Relaxed structures from a DFT study of Y on Rh's site at the 1/2⟨110⟩ 60° dislocation in Rh (Fm-3m)

They can include metastable forms and reference structures, such as a clean host or a free molecule. Learned potentials proposed many of the starting structures, and made any amorphous part.

The defect in the dipole's cell (Rh629Y), relaxed in PBEsol with the first 426 atoms held:
630
Lattice="40.6923 0 -0.6684 1.2043 26.2167 0.6924 0 0 8.0214" pbc="T T T"
Rh 19.523 1.009 -0.283
Rh 24.29 0.858 -0.246
Rh 25.884 3.016 -0.175
Rh 21.156 3.115 -0.21
Rh 22.783 5.244 -0.15
Rh 38.204 7.618 -0.202
Rh 30.61 3.037 -0.112
Rh 35.337 3.162 -0.056
Rh 27.461 5.187 -0.125
Rh 32.133 5.243 -0.098
Rh 36.815 5.379 -0.078
Rh 24.398 7.395 -0.107
Rh 29.011 7.377 -0.102
Rh 19.806 7.525 -0.113
Rh 33.62 7.463 -0.122
Rh 25.966 9.565 -0.075
Rh 21.406 9.667 -0.066
Rh 40.088 3.338 0.003
Rh 22.964 11.813 -0.026
Rh 24.514 13.964 0.006
Rh 23.121 18.385 0.141
Rh 2.021 7.829 0.24
Rh 22.22 22.829 0.285
Rh 23.88 24.935 0.37
Rh 0.868 5.543 0.703
Rh 2.701 1.299 0.774
Rh 7.524 1.367 0.937
Rh 4.237 3.482 0.891
Rh 17.13 1.117 1.041
Rh 12.33 1.321 1.006
Rh 9.119 3.534 1.036
Rh 40.47 7.722 1.049
Rh 21.91 0.917 1.071
Rh 23.523 3.05 1.142
Rh 18.78 3.206 1.115
Rh 13.991 3.427 1.091
Rh 5.761 5.64 1.101
Rh 28.246 3.013 1.191
Rh 25.124 5.201 1.198
Rh 29.797 5.202 1.227
Rh 20.435 5.313 1.179
Rh 34.471 5.305 1.249
Rh 15.682 5.508 1.171
Rh 10.679 5.668 1.161
Rh 22.096 7.448 1.227
Rh 26.704 7.371 1.234
Rh 31.317 7.41 1.23
Rh 35.918 7.533 1.186
Rh 17.535 7.624 1.223
Rh 13.092 7.872 1.235
Rh 32.972 3.09 1.255
Rh 37.709 3.246 1.306
Rh 39.172 5.462 1.281
Rh 8.712 7.89 1.279
Rh 23.683 9.601 1.267
Rh 28.251 9.561 1.252
Rh 19.139 9.757 1.275
Rh 14.644 9.988 1.295
Rh 10.167 10.113 1.344
Rh 25.233 11.763 1.299
Rh 20.701 11.896 1.32
Rh 16.198 12.118 1.341
Rh 4.257 7.856 1.431
Rh 5.706 10.07 1.444
Rh 7.198 12.293 1.428
Rh 11.697 12.292 1.371
Rh 22.263 14.033 1.359
Rh 17.765 14.255 1.383
Rh 13.247 14.443 1.402
Rh 8.709 14.504 1.432
Rh 19.325 16.389 1.43
Rh 14.805 16.59 1.442
Rh 2.382 25.305 1.436
Rh 2.685 12.212 1.54
Rh 4.172 14.444 1.496
Rh 5.676 16.668 1.478
Rh 10.244 16.691 1.451
Rh 20.916 18.511 1.486
Rh 16.405 18.732 1.489
Rh 7.199 18.879 1.478
Rh 11.812 18.861 1.483
Rh 22.987 20.644 1.546
Rh 18.137 20.854 1.539
Rh 4.077 21.012 1.474
Rh 13.427 21.012 1.526
Rh 8.749 21.069 1.501
Rh 5.6 23.218 1.488
Rh 7.151 25.407 1.544
Rh 1.209 9.975 1.613
Rh 19.818 22.943 1.608
Rh 15.054 23.141 1.586
Rh 10.326 23.24 1.551
Rh 11.919 25.398 1.622
Rh 21.478 25.03 1.687
Rh 16.687 25.248 1.658
Rh 0.304 1.219 2.051
Rh 1.797 3.434 2.077
Rh 5.11 1.342 2.204
Rh 9.931 1.367 2.315
Rh 6.673 3.512 2.323
Rh 3.327 5.594 2.303
Rh 24.29 0.858 2.428
Rh 19.523 1.009 2.391
Rh 14.732 1.227 2.363
Rh 16.392 3.313 2.441
Rh 11.568 3.517 2.406
Rh 25.884 3.016 2.499
Rh 21.156 3.115 2.464
Rh 22.783 5.244 2.524
Rh 27.461 5.187 2.549
Rh 18.073 5.403 2.511
Rh 13.223 5.612 2.504
Rh 8.193 5.663 2.482
Rh 38.204 7.618 2.472
Rh 30.61 3.037 2.562
Rh 35.337 3.162 2.617
Rh 32.133 5.243 2.576
Rh 36.815 5.379 2.596
Rh 24.398 7.395 2.567
Rh 29.011 7.377 2.572
Rh 19.806 7.525 2.561
Rh 33.62 7.463 2.552
Rh 15.296 7.746 2.563
Rh 10.905 7.923 2.589
Rh 25.966 9.565 2.599
Rh 21.406 9.667 2.608
Rh 16.886 9.868 2.619
Rh 22.964 11.813 2.648
Rh 40.088 3.338 2.677
Rh 6.492 7.859 2.666
Rh 7.936 10.096 2.723
Rh 12.404 10.082 2.652
Rh 18.446 12.002 2.666
Rh 13.949 12.223 2.691
Rh 9.446 12.31 2.731
Rh 24.514 13.964 2.68
Rh 20.013 14.139 2.709
Rh 15.511 14.36 2.73
Rh 4.946 12.263 2.812
Rh 6.442 14.485 2.795
Rh 10.978 14.492 2.751
Rh 21.568 16.268 2.755
Rh 17.072 16.499 2.775
Rh 7.96 16.694 2.798
Rh 12.528 16.655 2.783
Rh 23.121 18.385 2.815
Rh 18.676 18.633 2.826
Rh 4.893 18.845 2.82
Rh 14.114 18.809 2.823
Rh 9.506 18.885 2.816
Rh 6.413 21.054 2.822
Rh 3.238 23.165 2.794
Rh 4.764 25.371 2.82
Rh 2.021 7.829 2.913
Rh 3.464 10.04 2.855
Rh 20.527 20.749 2.879
Rh 15.775 20.943 2.871
Rh 11.086 21.055 2.852
Rh 17.43 23.051 2.935
Rh 7.963 23.243 2.859
Rh 12.687 23.206 2.908
Rh 9.538 25.418 2.928
Rh 22.22 22.829 2.959
Rh 23.88 24.935 3.044
Rh 19.08 25.14 3.009
Rh 14.3 25.339 2.979
Rh 2.701 1.299 3.447
Rh 0.868 5.543 3.376
Rh 7.524 1.367 3.611
Rh 4.237 3.482 3.565
Rh 21.91 0.917 3.744
Rh 17.13 1.117 3.714
Rh 12.33 1.321 3.679
Rh 9.119 3.534 3.71
Rh 40.47 7.722 3.722
Rh 23.523 3.05 3.816
Rh 18.78 3.206 3.788
Rh 13.991 3.427 3.765
Rh 15.682 5.508 3.845
Rh 5.761 5.64 3.775
Rh 10.679 5.668 3.835
Rh 28.247 3.013 3.864
Rh 32.972 3.09 3.929
Rh 25.124 5.201 3.871
Rh 29.797 5.202 3.901
Rh 20.435 5.313 3.852
Rh 34.471 5.305 3.923
Rh 22.096 7.448 3.901
Rh 26.704 7.371 3.908
Rh 31.317 7.41 3.904
Rh 35.918 7.533 3.86
Rh 17.535 7.624 3.897
Rh 13.092 7.872 3.909
Rh 23.683 9.601 3.941
Rh 28.251 9.561 3.926
Rh 19.139 9.757 3.949
Rh 37.709 3.246 3.98
Rh 39.172 5.462 3.955
Rh 8.712 7.89 3.953
Rh 14.644 9.988 3.969
Rh 10.167 10.113 4.018
Rh 25.233 11.763 3.972
Rh 20.7 11.896 3.994
Rh 16.198 12.118 4.015
Rh 11.697 12.292 4.044
Rh 22.263 14.033 4.033
Rh 4.257 7.856 4.105
Rh 5.706 10.07 4.117
Rh 7.198 12.293 4.102
Rh 17.765 14.255 4.057
Rh 13.247 14.443 4.076
Rh 8.709 14.504 4.106
Rh 19.325 16.389 4.104
Rh 14.805 16.59 4.116
Rh 10.244 16.691 4.125
Rh 4.077 21.012 4.148
Rh 2.382 25.305 4.11
Rh 2.685 12.212 4.213
Rh 4.172 14.444 4.17
Rh 5.676 16.668 4.152
Rh 20.916 18.511 4.16
Rh 16.405 18.732 4.162
Rh 7.199 18.879 4.152
Rh 11.812 18.861 4.156
Rh 22.987 20.644 4.22
Rh 18.137 20.854 4.213
Rh 13.427 21.012 4.2
Rh 8.749 21.069 4.175
Rh 5.6 23.218 4.161
Rh 10.326 23.24 4.225
Rh 7.151 25.407 4.217
Rh 1.209 9.975 4.286
Rh 19.818 22.943 4.282
Rh 15.054 23.141 4.26
Rh 16.687 25.248 4.332
Rh 11.919 25.398 4.295
Rh 21.478 25.03 4.36
Rh 0.304 1.219 4.725
Rh 1.797 3.434 4.751
Rh 5.11 1.342 4.877
Rh 14.732 1.227 5.036
Rh 9.931 1.367 4.989
Rh 6.672 3.512 4.996
Rh 3.327 5.594 4.977
Rh 24.29 0.858 5.102
Rh 19.523 1.009 5.065
Rh 21.156 3.115 5.138
Rh 16.392 3.313 5.115
Rh 11.568 3.517 5.079
Rh 38.204 7.618 5.146
Rh 25.884 3.016 5.173
Rh 30.61 3.037 5.236
Rh 22.783 5.244 5.198
Rh 27.461 5.187 5.223
Rh 32.133 5.243 5.25
Rh 18.073 5.403 5.184
Rh 13.223 5.612 5.177
Rh 8.193 5.663 5.156
Rh 24.398 7.395 5.241
Rh 29.011 7.377 5.246
Rh 19.806 7.525 5.234
Rh 33.62 7.463 5.226
Rh 15.296 7.746 5.237
Rh 35.337 3.162 5.291
Rh 40.088 3.338 5.35
Rh 36.815 5.379 5.27
Rh 6.492 7.859 5.34
Rh 10.905 7.923 5.263
Rh 25.966 9.565 5.272
Rh 21.406 9.667 5.282
Rh 16.886 9.868 5.293
Rh 12.404 10.082 5.325
Rh 22.964 11.813 5.321
Rh 18.446 12.002 5.34
Rh 7.936 10.096 5.397
Rh 13.949 12.223 5.365
Rh 9.446 12.31 5.404
Rh 24.514 13.964 5.353
Rh 20.013 14.139 5.382
Rh 15.511 14.36 5.403
Rh 10.978 14.492 5.425
Rh 21.568 16.268 5.429
Rh 17.072 16.499 5.448
Rh 3.464 10.04 5.529
Rh 4.946 12.263 5.486
Rh 6.442 14.485 5.469
Rh 7.96 16.694 5.472
Rh 12.528 16.655 5.456
Rh 23.121 18.385 5.488
Rh 18.676 18.633 5.5
Rh 4.893 18.845 5.494
Rh 14.114 18.809 5.497
Rh 9.506 18.885 5.49
Rh 15.775 20.943 5.544
Rh 6.413 21.054 5.496
Rh 11.086 21.055 5.526
Rh 3.238 23.165 5.468
Rh 7.963 23.243 5.533
Rh 4.764 25.371 5.494
Rh 2.021 7.829 5.587
Rh 20.527 20.749 5.552
Rh 22.22 22.829 5.633
Rh 17.43 23.051 5.608
Rh 12.687 23.206 5.582
Rh 9.538 25.418 5.602
Rh 23.88 24.935 5.718
Rh 19.08 25.14 5.682
Rh 14.3 25.339 5.653
Rh 0.868 5.543 6.05
Rh 2.701 1.299 6.121
Rh 4.237 3.482 6.239
Rh 7.524 1.367 6.284
Rh 21.91 0.917 6.418
Rh 17.13 1.117 6.388
Rh 12.33 1.321 6.353
Rh 13.991 3.427 6.438
Rh 9.119 3.534 6.383
Rh 5.761 5.64 6.449
Rh 40.47 7.722 6.396
Rh 23.523 3.05 6.489
Rh 28.247 3.013 6.538
Rh 18.78 3.206 6.462
Rh 25.124 5.201 6.545
Rh 20.435 5.313 6.526
Rh 15.682 5.508 6.518
Rh 10.679 5.668 6.509
Rh 35.918 7.533 6.533
Rh 32.972 3.09 6.603
Rh 29.797 5.202 6.575
Rh 34.471 5.305 6.596
Rh 39.172 5.462 6.629
Rh 22.096 7.448 6.574
Rh 26.704 7.371 6.581
Rh 31.317 7.41 6.577
Rh 17.535 7.624 6.571
Rh 8.712 7.89 6.627
Rh 13.092 7.872 6.583
Rh 23.683 9.601 6.614
Rh 28.251 9.561 6.599
Rh 19.139 9.757 6.622
Rh 14.644 9.988 6.643
Rh 25.233 11.763 6.646
Rh 37.709 3.246 6.654
Rh 10.167 10.113 6.691
Rh 20.701 11.896 6.667
Rh 16.198 12.118 6.689
Rh 11.697 12.292 6.718
Rh 22.263 14.033 6.706
Rh 17.765 14.255 6.731
Rh 4.257 7.856 6.778
Rh 5.706 10.071 6.791
Rh 7.198 12.293 6.775
Rh 4.172 14.444 6.843
Rh 13.247 14.443 6.75
Rh 8.709 14.504 6.78
Rh 19.325 16.389 6.778
Rh 14.805 16.59 6.79
Rh 5.676 16.668 6.826
Rh 10.244 16.691 6.799
Rh 20.916 18.511 6.834
Rh 16.405 18.732 6.836
Rh 7.199 18.879 6.826
Rh 11.812 18.861 6.83
Rh 4.077 21.012 6.821
Rh 8.749 21.069 6.848
Rh 5.6 23.218 6.835
Rh 2.382 25.305 6.784
Rh 2.685 12.212 6.887
Rh 22.987 20.644 6.893
Rh 18.137 20.854 6.886
Rh 13.427 21.012 6.874
Rh 15.054 23.141 6.934
Rh 10.326 23.24 6.898
Rh 7.151 25.407 6.891
Rh 1.209 9.975 6.96
Rh 19.818 22.943 6.956
Rh 21.478 25.03 7.035
Rh 16.687 25.248 7.006
Rh 11.919 25.398 6.969
Rh 0.304 1.219 7.398
Rh 1.797 3.434 7.424
Rh 5.11 1.342 7.551
Rh 14.732 1.227 7.71
Rh 9.931 1.367 7.662
Rh 6.672 3.512 7.67
Rh 3.327 5.594 7.651
Rh 16.392 3.313 7.788
Rh 11.568 3.517 7.753
Rh 8.193 5.663 7.829
Rh 18.073 5.403 7.858
Rh 13.223 5.612 7.851
Rh 15.296 7.746 7.911
Rh 10.905 7.924 7.936
Rh 6.492 7.859 8.014
Rh 16.886 9.868 7.967
Rh 12.404 10.082 7.999
Rh 18.446 12.002 8.014
Rh 13.949 12.223 8.038
Rh 7.936 10.096 8.07
Rh 9.446 12.31 8.078
Rh 20.013 14.139 8.057
Rh 15.511 14.36 8.078
Rh 6.442 14.485 8.143
Rh 10.978 14.492 8.1
Rh 21.568 16.268 8.102
Rh 17.072 16.499 8.123
Rh 7.96 16.694 8.146
Rh 12.528 16.655 8.131
Rh 3.238 23.165 8.142
Rh 3.464 10.04 8.202
Rh 4.946 12.263 8.16
Rh 18.676 18.633 8.174
Rh 4.893 18.845 8.168
Rh 14.114 18.809 8.171
Rh 9.506 18.885 8.164
Rh 20.527 20.749 8.227
Rh 15.775 20.943 8.219
Rh 6.413 21.054 8.171
Rh 11.086 21.055 8.2
Rh 7.963 23.243 8.207
Rh 4.764 25.371 8.168
Rh 17.43 23.051 8.283
Rh 12.687 23.206 8.256
Rh 14.3 25.339 8.327
Rh 9.538 25.418 8.276
Rh 19.08 25.14 8.357
Rh 39.641 9.873 -0.299
Rh 29.053 0.856 -0.176
Rh 35.098 9.696 -0.168
Rh 36.584 11.933 -0.227
Rh 33.528 14.036 -0.153
Rh 33.826 0.95 -0.068
Rh 30.534 9.585 -0.1
Rh 27.501 11.748 -0.054
Rh 32.039 11.805 -0.115
Rh 30.499 16.172 -0.052
Rh 38.602 1.126 0.005
Rh 29.009 13.956 -0.046
Rh 26.042 16.14 0.038
Rh 27.489 18.365 0.112
Rh 25.523 20.587 0.218
Rh 30.428 20.622 0.274
Rh 27.082 22.725 0.34
Rh 31.931 22.815 0.436
Rh 28.676 24.896 0.434
Rh 35.406 20.843 0.571
Rh 33.499 24.964 0.583
Rh 36.862 22.961 0.698
Rh 38.306 25.136 0.695
Rh 40.096 20.877 0.778
Rh 41.569 23.094 0.761
Rh 40.329 14.301 0.945
Rh 38.728 18.634 0.912
Rh 38.849 12.037 1.033
Rh 37.264 16.374 1.012
Rh 26.668 0.842 1.119
Rh 37.375 9.774 1.112
Rh 35.799 14.101 1.102
Rh 31.443 0.889 1.22
Rh 32.817 9.632 1.209
Rh 34.31 11.867 1.174
Rh 31.256 13.969 1.247
Rh 32.737 16.186 1.22
Y 34.204 18.578 1.176
Rh 36.211 1.034 1.308
Rh 29.77 11.771 1.259
Rh 26.764 13.944 1.323
Rh 28.273 16.159 1.336
Rh 23.806 16.173 1.401
Rh 29.711 18.399 1.406
Rh 1.119 16.552 1.549
Rh 25.303 18.33 1.467
Rh 2.597 18.791 1.498
Rh 28 20.595 1.575
Rh 24.638 22.74 1.645
Rh 32.726 20.761 1.725
Rh 29.518 22.757 1.723
Rh 26.275 24.891 1.734
Rh 31.086 24.929 1.83
Rh 34.392 22.825 1.939
Rh 35.899 25.039 1.989
Rh 37.726 20.793 2.075
Rh 39.203 23.008 2.072
Rh 40.692 25.224 2.067
Rh 41.005 18.721 2.195
Rh 41.113 12.134 2.288
Rh 39.538 16.468 2.274
Rh 39.641 9.873 2.375
Rh 36.584 11.932 2.442
Rh 38.062 14.202 2.357
Rh 36.524 18.49 2.361
Rh 29.054 0.854 2.5
Rh 35.098 9.693 2.505
Rh 33.528 14.035 2.522
Rh 35.019 16.223 2.465
Rh 33.827 0.95 2.607
Rh 30.534 9.584 2.573
Rh 27.502 11.75 2.619
Rh 32.038 11.803 2.562
Rh 29.013 13.964 2.63
Rh 30.504 16.188 2.62
Rh 38.599 1.123 2.679
Rh 26.043 16.14 2.712
Rh 31.903 18.441 2.719
Rh 3.397 16.62 2.844
Rh 27.49 18.364 2.782
Rh 1.743 20.951 2.798
Rh 1.904 14.382 2.885
Rh 25.521 20.587 2.893
Rh 30.395 20.632 2.964
Rh 27.08 22.725 3.014
Rh 28.676 24.896 3.109
Rh 31.948 22.814 3.159
Rh 35.321 20.694 3.283
Rh 33.504 24.966 3.258
Rh 36.804 22.909 3.364
Rh 41.566 23.094 3.435
Rh 38.297 25.128 3.37
Rh 40.094 20.879 3.45
Rh 40.329 14.3 3.617
Rh 38.749 18.629 3.602
Rh 38.85 12.035 3.706
Rh 37.277 16.355 3.698
Rh 26.668 0.841 3.792
Rh 37.375 9.776 3.787
Rh 34.308 11.856 3.847
Rh 35.804 14.072 3.788
Rh 31.441 0.892 3.894
Rh 32.817 9.63 3.884
Rh 29.768 11.769 3.933
Rh 31.268 13.992 3.92
Rh 32.754 16.22 3.874
Rh 34.189 18.393 3.885
Rh 36.208 1.031 3.981
Rh 26.764 13.943 3.997
Rh 28.272 16.156 4.01
Rh 23.806 16.173 4.074
Rh 25.303 18.329 4.142
Rh 29.685 18.406 4.1
Rh 1.121 16.552 4.222
Rh 2.598 18.791 4.173
Rh 27.99 20.598 4.252
Rh 24.637 22.741 4.318
Rh 32.857 20.648 4.371
Rh 29.518 22.755 4.401
Rh 26.274 24.891 4.408
Rh 31.088 24.924 4.505
Rh 34.393 22.813 4.604
Rh 37.728 20.785 4.75
Rh 39.19 23.006 4.741
Rh 35.9 25.031 4.662
Rh 40.689 25.222 4.741
Rh 40.997 18.721 4.871
Rh 39.642 9.873 5.048
Rh 41.113 12.134 4.962
Rh 38.071 14.198 5.032
Rh 39.546 16.46 4.95
Rh 36.455 18.512 5.013
Rh 36.582 11.94 5.119
Rh 35.016 16.249 5.125
Rh 29.051 0.859 5.171
Rh 30.534 9.585 5.247
Rh 35.099 9.692 5.18
Rh 32.038 11.809 5.233
Rh 33.528 14.035 5.196
Rh 33.826 0.95 5.279
Rh 27.502 11.75 5.293
Rh 29.016 13.963 5.302
Rh 30.508 16.188 5.293
Rh 31.948 18.414 5.339
Rh 38.598 1.123 5.351
Rh 26.04 16.14 5.386
Rh 3.396 16.619 5.518
Rh 27.493 18.362 5.461
Rh 1.747 20.951 5.471
Rh 1.904 14.382 5.559
Rh 25.51 20.588 5.567
Rh 30.422 20.62 5.627
Rh 27.078 22.724 5.688
Rh 31.956 22.78 5.809
Rh 28.676 24.896 5.783
Rh 33.5 24.962 5.926
Rh 35.312 20.699 5.967
Rh 36.807 22.911 6.039
Rh 38.297 25.128 6.041
Rh 40.098 20.882 6.123
Rh 41.569 23.094 6.107
Rh 38.742 18.634 6.245
Rh 40.33 14.299 6.294
Rh 38.85 12.033 6.382
Rh 35.805 14.08 6.442
Rh 37.278 16.361 6.359
Rh 26.668 0.842 6.466
Rh 37.375 9.775 6.458
Rh 34.308 11.861 6.522
Rh 34.219 18.391 6.476
Rh 31.443 0.889 6.566
Rh 32.817 9.631 6.557
Rh 29.768 11.769 6.605
Rh 31.266 13.991 6.595
Rh 32.753 16.222 6.574
Rh 36.211 1.033 6.655
Rh 26.763 13.942 6.67
Rh 23.806 16.172 6.748
Rh 28.269 16.151 6.684
Rh 29.688 18.398 6.744
Rh 25.302 18.329 6.814
Rh 2.598 18.791 6.845
Rh 1.122 16.552 6.898
Rh 27.996 20.597 6.923
Rh 24.638 22.74 6.993
Rh 32.869 20.645 7.076
Rh 29.522 22.752 7.07
Rh 26.274 24.891 7.082
Rh 31.083 24.933 7.171
Rh 34.371 22.838 7.271
Rh 35.898 25.035 7.334
Rh 37.756 20.801 7.424
Rh 39.208 23.017 7.412
Rh 40.695 25.226 7.414
Rh 41.004 18.72 7.546
Rh 41.113 12.133 7.637
Rh 39.54 16.468 7.622
Rh 36.506 18.535 7.649
Rh 38.064 14.203 7.706
Rh 35.023 16.246 7.785
Rh 31.902 18.385 7.985
Rh 1.744 20.951 8.145
Rh 1.905 14.382 8.233
Rh 3.397 16.62 8.192
